Relaxed surfaces of PtCd7Sn16Mg8P32 (P-4)

Miller indices refer to the conventional cell with roughly a = 11.8 Å, c = 11.3 Å. A slab's termination, or an adsorbate's site, needn't be the most stable one. Unless it was free, the lattice is the bulk crystal's, which may come from another functional.

A (311) slab (21 Cd, 24 Mg, 96 P, 3 Pt and 48 Sn atoms), relaxed in r2SCAN with the first 64 atoms held:
192
Lattice="16.4366 0 0 -7.1396 27.344 0 0 0 23.8445" pbc="T T F"
Mg 6.677 5.286 10.802
Sn 14.834 5.347 10.781
Cd 2.505 5.405 10.83
Sn 10.729 5.439 10.772
Cd 0.717 12.215 10.79
Mg 4.853 12.184 10.785
Sn 8.937 12.214 10.789
Sn 13.034 12.225 10.816
Sn 7.105 19.027 10.825
Cd -1.108 19.062 10.766
Mg 3.01 19.07 10.796
Sn 11.184 19.126 10.781
Sn 9.517 25.79 10.755
Cd -2.849 25.884 10.788
Sn 5.368 25.886 10.789
Mg 1.227 25.98 10.842
P 9.536 23.229 11.101
P 6.722 2.721 11.211
P 0.625 9.678 11.223
P 8.852 9.737 11.201
P -1.166 16.517 11.211
P 7.098 16.545 11.209
P 2.913 16.575 11.232
P 11.181 16.618 11.23
P 1.154 23.428 11.209
P 5.352 23.396 11.176
P 2.459 2.863 11.273
P 14.721 2.882 11.276
P 10.423 3.002 11.33
P 4.684 9.701 11.26
P 12.943 9.753 11.263
P -2.915 23.356 11.268
Sn 4.568 2.204 12.542
Sn -1.435 9.047 12.516
Mg 7.406 22.71 12.496
Cd 3.262 22.757 12.543
Sn 0.37 2.23 12.567
Pt 8.578 2.24 12.572
Mg 12.581 2.275 12.581
Cd 6.795 9.028 12.582
Sn 2.622 9.131 12.643
Mg 10.882 9.106 12.588
Sn -3.22 15.921 12.576
Sn 0.877 15.932 12.56
Cd 5.008 15.912 12.572
Mg 9.145 15.892 12.552
Sn -4.945 22.738 12.609
Sn -0.855 22.747 12.564
P 6.722 6.491 13.034
P -1.498 6.578 12.964
P 10.787 6.61 12.994
P -3.255 13.424 13.025
P 4.938 13.377 13.018
P 8.998 13.397 13.004
P 0.821 13.47 13.036
P 7.188 20.243 13.019
P -5.042 20.26 13.011
P -0.95 20.278 13.033
P -6.87 27.069 12.958
P 5.372 27.117 12.988
P 2.587 6.643 13.089
P 3.132 20.234 13.05
P -2.774 27.099 13.059
P 1.21 27.299 13.08
Sn 4.193 4.835 7.05
Sn 0.562 18.598 7.119
Sn -1.331 25.24 7.134
P 10.7 8.933 7.292
P 8.914 15.849 7.317
P -3.295 15.957 7.344
P 7.286 22.248 7.319
P 0.251 2.21 7.372
P -1.517 8.953 7.414
P 8.459 1.995 7.467
P 12.491 1.97 7.458
P 6.653 8.816 7.503
P 4.846 15.677 7.492
P 0.804 16.006 7.491
P 3.094 22.536 7.482
Sn 1.239 4.374 7.615
P 2.71 8.951 7.592
P -1.032 22.746 7.591
P 4.367 2.327 7.67
Sn -2.369 18.141 7.679
P -5.73 23.035 7.683
Sn -4.375 25.063 7.651
Sn -0.832 11.17 7.82
Sn 2.061 11.277 7.843
Mg 9.063 18.185 7.813
Mg 12.943 4.254 7.898
Cd 8.487 4.365 7.935
Mg 10.96 11.225 7.884
Cd 4.894 18.057 7.928
Mg 8.096 24.485 7.883
Cd 6.695 11.187 7.952
Cd 3.125 24.897 8.002
Cd 12.778 8.706 8.841
Mg -1.248 15.405 8.798
Cd 11.075 15.657 8.779
Sn 5.296 22.256 8.836
Sn 6.366 1.585 8.917
Mg 2.273 1.715 8.924
Cd 14.683 1.706 8.881
Mg 0.547 8.408 8.933
Sn 8.814 8.635 8.87
Sn 2.708 15.463 8.932
Sn 7.014 15.497 8.872
Mg -3.17 22.28 8.921
Sn 10.534 1.826 8.97
Sn 0.977 22.183 8.974
Sn 4.679 8.365 9.086
Pt 9.06 22.256 9.063
P 4.613 5.877 9.433
P 0.398 5.96 9.414
P -1.414 12.932 9.444
P -3.272 19.786 9.397
P 7.474 26.429 9.392
P -0.762 26.45 9.358
P 12.81 6.127 9.463
P 8.686 6.191 9.533
P 2.856 12.943 9.463
P 6.909 13.017 9.52
P 11 13.027 9.52
P 0.967 19.718 9.492
P 9.091 19.928 9.54
P -4.947 26.627 9.506
P 5.066 19.827 9.575
P 3.301 26.701 9.614
Sn 8.713 5.714 14.322
Cd 12.892 5.998 14.282
Sn 1.131 19.528 14.318
Mg 0.492 5.933 14.42
Sn 4.723 6.016 14.386
Cd 11.009 12.645 14.406
Sn 7.01 12.97 14.413
Mg -3.369 19.046 14.431
Sn 5.217 19.497 14.409
Cd 9.272 19.809 14.447
Sn 3.388 26.626 14.418
Cd 7.442 26.596 14.353
Mg -1.067 12.805 14.544
Sn 2.845 12.889 14.461
Mg -4.746 26.328 14.499
Sn -0.796 26.576 14.488
P 8.854 3.138 14.717
P 4.546 3.535 14.735
P -1.509 10.303 14.727
P 9.064 17.246 14.73
P -0.745 24.074 14.736
P 7.556 24.075 14.697
P 12.604 3.574 14.801
P 6.798 10.468 14.806
P 0.867 17.113 14.775
P 0.357 3.326 14.928
P 2.664 10.31 14.89
P 5.173 17.019 14.932
P -5.17 23.784 14.894
P 3.281 24.052 14.895
P 10.998 10.062 14.969
P -3.278 16.651 15.047
P -1.657 20.612 15.233
Cd -2.899 22.928 15.381
Sn 5.48 23.012 15.386
Pt 0.495 9.549 15.452
Sn 14.545 2.335 15.618
Sn 8.755 9.248 15.623
Sn 10.817 15.824 15.605
Mg 6.572 2.431 15.679
Mg 1.19 22.881 15.677
Cd 2.537 2.249 15.765
Mg 4.829 9.313 15.78
Mg 2.966 16.144 15.756
Cd -1.03 15.718 15.899
P -0.402 7.682 16.209
P 0.24 20.638 16.381
Sn 10.788 2.973 16.519
P 7.863 7.015 16.537
P 14.066 7.118 16.492
Sn 13.118 9.521 16.461
Sn 9.182 23.294 16.548
P 3.488 0.118 16.599
P 11.47 0.387 16.6
P 5.671 7.051 16.596
P 7.778 14.057 16.603
Sn 7.27 16.739 16.572
P 6.093 20.836 16.559
P 8.242 20.793 16.626
P 5.654 0.274 16.698
P 13.645 0.252 16.676
P 9.948 13.778 16.692
P 2.207 13.915 16.688
P 0.032 13.656 16.763

A (211) slab (21 Cd, 24 Mg, 96 P, 3 Pt and 48 Sn atoms), relaxed in r2SCAN with the first 64 atoms held:
192
Lattice="16.4366 0 0 0.7191 20.2642 0 0 0 27.7685" pbc="T T F"
P 6.693 7.337 12.031
P 14.957 7.365 12.034
Cd 6.751 9.919 12.041
P 2.928 17.534 12.042
P 7.08 17.508 12.008
Sn 7.142 20.017 12.001
P 2.603 7.433 12.067
P 10.771 7.39 12.061
Mg 10.869 9.922 12.072
Sn 14.964 9.875 12.092
Sn 2.606 9.98 12.066
P 15.3 17.41 12.061
P 11.164 17.55 12.142
Cd 15.373 19.987 12.062
Mg 3.024 20.062 12.083
Sn 11.2 20.078 12.141
P 0.958 13.963 13.104
P 0.42 3.95 13.246
Mg 0.567 6.485 13.241
P 9.013 14.14 13.245
P 13.21 14.114 13.207
Sn 0.94 16.545 13.214
P 12.796 3.928 13.257
P 4.604 3.972 13.272
P 8.68 4.015 13.291
Sn 4.639 6.509 13.27
Sn 8.736 6.523 13.256
Cd 12.867 6.501 13.264
P 4.944 14.058 13.29
Cd 5.01 16.632 13.263
Sn 13.226 16.633 13.264
Mg 9.086 16.716 13.333
P 6.722 0.409 14.414
Cd 11.121 13.245 14.44
Mg 15.265 13.207 14.385
P 2.459 0.538 14.501
P 14.721 0.555 14.507
Mg 6.677 3.006 14.463
Cd 2.505 3.118 14.512
Sn 14.834 3.069 14.453
Sn 10.729 3.161 14.46
P 2.817 10.704 14.461
P 6.909 10.718 14.486
P 10.991 10.672 14.495
P 15.046 10.686 14.466
Sn 2.914 13.215 14.501
Sn 7.004 13.231 14.459
P 10.423 0.665 14.581
P 8.852 7.318 15.638
P 0.989 17.416 15.607
P 13.231 17.458 15.645
Sn 5.287 19.93 15.634
P 0.625 7.255 15.65
P 4.684 7.271 15.69
P 12.943 7.322 15.702
Cd 0.717 9.829 15.67
Mg 4.853 9.799 15.66
Sn 8.937 9.828 15.669
Sn 13.034 9.834 15.698
P 5.084 17.428 15.711
Sn 1.089 19.951 15.663
Pt 9.297 19.96 15.669
Mg 13.3 19.993 15.684
P 9.069 17.622 15.768
P 2.122 0.416 6.84
P 10.671 10.589 6.819
P 6.35 0.438 6.996
P 6.684 10.502 7.024
P 14.844 10.758 6.962
P 14.541 0.355 7.065
P 10.608 0.443 7.171
P 2.656 10.769 7.189
Sn 15.591 12.876 7.716
Sn 7.064 2.526 7.823
Mg 2.39 2.498 7.931
Sn 9.947 2.649 7.884
Mg 10.977 12.69 7.876
Cd 14.633 2.565 8.019
Cd 6.815 12.719 7.964
Sn 1.987 12.985 7.977
P 9.033 17.292 8.104
P 8.763 7.317 8.239
P 0.322 7.408 8.191
Cd 12.734 9.873 8.248
P 4.979 17.377 8.238
P 13.204 17.357 8.227
Cd 4.906 19.956 8.233
P 12.76 7.274 8.26
Sn 8.822 9.824 8.306
Mg 0.468 9.91 8.329
P 0.882 17.436 8.274
Mg 9.155 19.774 8.293
Sn 0.963 19.942 8.308
Sn 4.653 9.899 8.467
Sn 13.305 19.806 8.511
P 4.582 7.443 8.656
Cd 2.325 6.772 9.524
Sn 7.081 16.859 9.531
Mg 6.757 6.617 9.551
Sn 10.732 6.674 9.593
Sn 14.822 6.775 9.562
Mg 15.255 16.716 9.591
Sn 2.922 16.891 9.58
Cd 11.106 16.924 9.594
P 6.477 4.05 9.689
P 10.745 4.091 9.721
P 2.433 4.11 9.766
P 14.805 4.181 9.825
P 11.062 14.245 9.767
P 6.929 14.292 9.812
P 15.311 14.086 9.887
P 2.707 14.356 9.941
P 8.488 0.545 10.78
P 0.281 0.59 10.762
P 4.369 0.622 10.834
P 8.845 10.738 10.761
P 12.947 10.711 10.825
Pt 0.863 13.228 10.837
P 12.546 0.578 10.886
Sn 0.388 3.097 10.888
Sn 4.47 3.133 10.909
Cd 8.618 3.144 10.918
Mg 12.737 3.092 10.878
P 4.663 10.804 10.858
P 0.496 10.895 10.884
Sn 8.98 13.248 10.887
Sn 13.112 13.211 10.877
Mg 4.836 13.309 10.909
P 6.754 3.948 16.699
P 14.944 3.933 16.8
Sn 14.995 6.452 16.847
P 2.882 14.109 16.802
P 11.151 14.135 16.781
Sn 11.187 16.654 16.846
P 10.771 3.898 16.927
Mg 10.889 6.432 16.899
Cd 6.786 6.532 16.907
P 7.095 13.938 16.93
P 15.266 13.959 16.924
Sn 7.084 16.446 16.917
Mg 3.028 16.642 16.925
Cd 15.323 16.564 16.858
P 2.685 3.895 17.031
Sn 2.637 6.446 16.959
P 8.696 0.433 17.872
P 0.213 0.555 18.05
P 4.699 0.556 18.036
Cd 12.906 2.898 17.957
Sn 8.654 2.995 17.965
P 8.898 10.65 18.043
Cd 4.878 13.006 17.991
Mg 0.529 3.062 18.062
Sn 4.869 3.113 18.071
P 4.897 10.466 18.12
P 1.029 10.621 18.147
P 13.077 10.674 18.101
Sn 0.939 13.109 18.054
Sn 13.109 13.249 18.119
P 12.897 0.384 18.151
Mg 9.29 13.144 18.169
Cd 3.153 19.977 18.734
Mg 7.399 19.473 18.78
Cd 10.931 9.481 18.874
Mg 15.286 9.776 18.851
P 11.244 17.526 19.241
Sn 11.448 20.024 19.175
P 14.975 7.313 19.253
P 6.76 7.542 19.338
P 10.972 6.996 19.436
P 2.651 7.221 19.382
P 7.027 17.07 19.384
P 15.356 17.416 19.378
P 3.139 17.555 19.408
Sn 6.933 10.142 19.645
Pt 0.51 6.336 19.782
Sn 2.98 9.91 19.767
Sn 1.07 16.324 19.758
Sn 15.575 20.043 19.788
Sn 8.679 6.163 19.883
P 15.868 4.428 20.047
Mg 4.842 6.102 19.991
Cd 9.25 16.049 20.031
Mg 13.238 16.219 20.014
P 3.923 13.903 20.323
P 5.711 3.738 20.428
P 7.906 3.755 20.368
P 13.887 4.011 20.357
P 1.775 13.985 20.409
P 10.289 13.825 20.468
P 12.447 13.894 20.504
Sn 4.882 16.301 20.824
Sn 13.114 6.413 20.918

A (211) slab (21 Cd, 24 Mg, 96 P, 3 Pt and 48 Sn atoms), relaxed in r2SCAN with the first 64 atoms held:
192
Lattice="16.4366 0 0 0.7191 20.2642 0 0 0 27.7685" pbc="T T F"
P 6.693 7.337 12.031
P 14.957 7.365 12.034
Cd 6.751 9.919 12.041
P 2.928 17.534 12.042
P 7.08 17.508 12.008
Sn 7.142 20.017 12.001
P 2.603 7.433 12.067
P 10.771 7.39 12.061
Mg 10.869 9.922 12.072
Sn 14.964 9.875 12.092
Sn 2.606 9.98 12.066
P 15.3 17.41 12.061
P 11.164 17.55 12.142
Cd 15.373 19.987 12.062
Mg 3.024 20.062 12.083
Sn 11.2 20.078 12.141
P 0.958 13.963 13.104
P 0.42 3.95 13.246
Mg 0.567 6.485 13.241
P 9.013 14.14 13.245
P 13.21 14.114 13.207
Sn 0.94 16.545 13.214
P 12.796 3.928 13.257
P 4.604 3.972 13.272
P 8.68 4.015 13.291
Sn 4.639 6.509 13.27
Sn 8.736 6.523 13.256
Cd 12.867 6.501 13.264
P 4.944 14.058 13.29
Cd 5.01 16.632 13.263
Sn 13.226 16.633 13.264
Mg 9.086 16.716 13.333
P 6.722 0.409 14.414
Cd 11.121 13.245 14.44
Mg 15.265 13.207 14.385
P 2.459 0.538 14.501
P 14.721 0.555 14.507
Mg 6.677 3.006 14.463
Cd 2.505 3.118 14.512
Sn 14.834 3.069 14.453
Sn 10.729 3.161 14.46
P 2.817 10.704 14.461
P 6.909 10.718 14.486
P 10.991 10.672 14.495
P 15.046 10.686 14.466
Sn 2.914 13.215 14.501
Sn 7.004 13.231 14.459
P 10.423 0.665 14.581
P 8.852 7.318 15.638
P 0.989 17.416 15.607
P 13.231 17.458 15.645
Sn 5.287 19.93 15.634
P 0.625 7.255 15.65
P 4.684 7.271 15.69
P 12.943 7.322 15.702
Cd 0.717 9.829 15.67
Mg 4.853 9.799 15.66
Sn 8.937 9.828 15.669
Sn 13.034 9.834 15.698
P 5.084 17.428 15.711
Sn 1.089 19.951 15.663
Pt 9.297 19.96 15.669
Mg 13.3 19.993 15.684
P 9.069 17.622 15.768
P 2.117 0.416 6.837
P 10.681 10.574 6.815
P 6.352 0.443 6.987
P 6.687 10.508 7.017
P 14.852 10.739 6.965
P 14.537 0.346 7.069
P 10.604 0.44 7.185
P 2.664 10.767 7.186
Sn 15.6 12.862 7.709
Sn 7.046 2.529 7.829
Mg 2.401 2.492 7.937
Sn 9.934 2.649 7.881
Mg 10.971 12.671 7.884
Cd 14.643 2.562 8.012
Cd 6.808 12.72 7.968
Sn 1.994 12.973 7.988
P 8.985 17.29 8.091
P 8.756 7.316 8.249
P 0.339 7.391 8.19
P 4.968 17.376 8.236
Cd 4.906 19.967 8.223
P 12.765 7.267 8.263
Sn 8.822 9.823 8.3
Mg 0.482 9.891 8.322
Cd 12.74 9.862 8.25
P 0.909 17.432 8.254
Mg 9.142 19.77 8.283
Sn 0.966 19.94 8.308
P 4.586 7.415 8.532
Sn 4.662 9.874 8.455
P 13.207 17.384 8.461
Sn 13.306 19.852 8.535
Mg 6.728 6.628 9.544
Cd 2.367 6.786 9.524
Sn 7.055 16.86 9.53
Sn 10.731 6.672 9.593
Sn 14.836 6.772 9.56
Mg 15.349 16.695 9.603
Sn 2.927 16.896 9.58
Cd 10.988 16.918 9.585
P 6.48 4.055 9.698
P 10.743 4.089 9.716
P 2.437 4.113 9.764
P 14.814 4.178 9.818
P 11.057 14.24 9.762
P 6.921 14.291 9.816
P 15.314 14.064 9.883
P 2.708 14.352 9.949
P 8.489 0.54 10.775
P 0.281 0.589 10.76
P 4.369 0.62 10.83
P 8.846 10.738 10.757
P 12.947 10.71 10.824
P 4.662 10.791 10.845
Pt 0.864 13.22 10.838
P 12.549 0.6 10.906
Sn 0.395 3.098 10.888
Sn 4.469 3.131 10.911
Cd 8.62 3.141 10.92
Mg 12.741 3.112 10.875
P 0.498 10.885 10.873
Sn 8.975 13.248 10.887
Sn 13.106 13.211 10.877
Mg 4.836 13.293 10.913
P 6.755 3.95 16.698
P 14.943 3.931 16.8
Sn 14.996 6.45 16.847
P 2.878 14.107 16.801
P 11.15 14.136 16.782
Sn 11.185 16.656 16.845
P 10.772 3.895 16.927
Mg 10.889 6.428 16.898
Cd 6.785 6.535 16.911
P 7.089 13.938 16.93
P 15.265 13.959 16.923
Sn 7.085 16.446 16.913
Mg 3.028 16.637 16.921
Cd 15.323 16.566 16.858
P 2.684 3.895 17.031
Sn 2.638 6.446 16.959
P 8.71 0.43 17.869
P 4.701 0.555 18.036
Cd 12.907 2.888 17.954
Sn 8.653 2.99 17.962
P 8.896 10.645 18.045
Cd 4.87 13.012 18.005
P 0.218 0.551 18.052
Mg 0.53 3.059 18.061
Sn 4.869 3.112 18.068
P 4.899 10.467 18.118
P 1.026 10.621 18.147
P 13.077 10.667 18.104
Sn 0.938 13.109 18.054
Sn 13.108 13.238 18.111
P 12.894 0.376 18.15
Mg 9.282 13.137 18.154
Cd 3.158 19.971 18.733
Mg 7.408 19.477 18.77
Cd 10.927 9.472 18.873
Mg 15.287 9.768 18.852
P 11.261 17.537 19.235
Sn 11.447 20.045 19.214
P 14.975 7.306 19.254
P 6.76 7.545 19.341
P 10.971 6.99 19.435
P 2.65 7.22 19.382
P 7.034 17.07 19.379
P 15.369 17.415 19.377
P 3.145 17.546 19.407
Sn 6.929 10.146 19.655
Pt 0.51 6.331 19.781
Sn 2.981 9.911 19.764
Sn 1.078 16.312 19.756
Sn 15.573 20.047 19.786
Sn 8.676 6.161 19.884
Mg 4.843 6.102 19.989
Cd 9.267 16.082 20.033
Mg 13.248 16.232 20.011
P 15.87 4.422 20.051
P 5.71 3.736 20.425
P 7.905 3.752 20.365
P 13.889 4.003 20.355
P 10.296 13.845 20.442
P 3.925 13.879 20.362
P 1.778 13.973 20.421
P 12.446 13.907 20.492
Sn 4.89 16.283 20.805
Sn 13.112 6.405 20.917
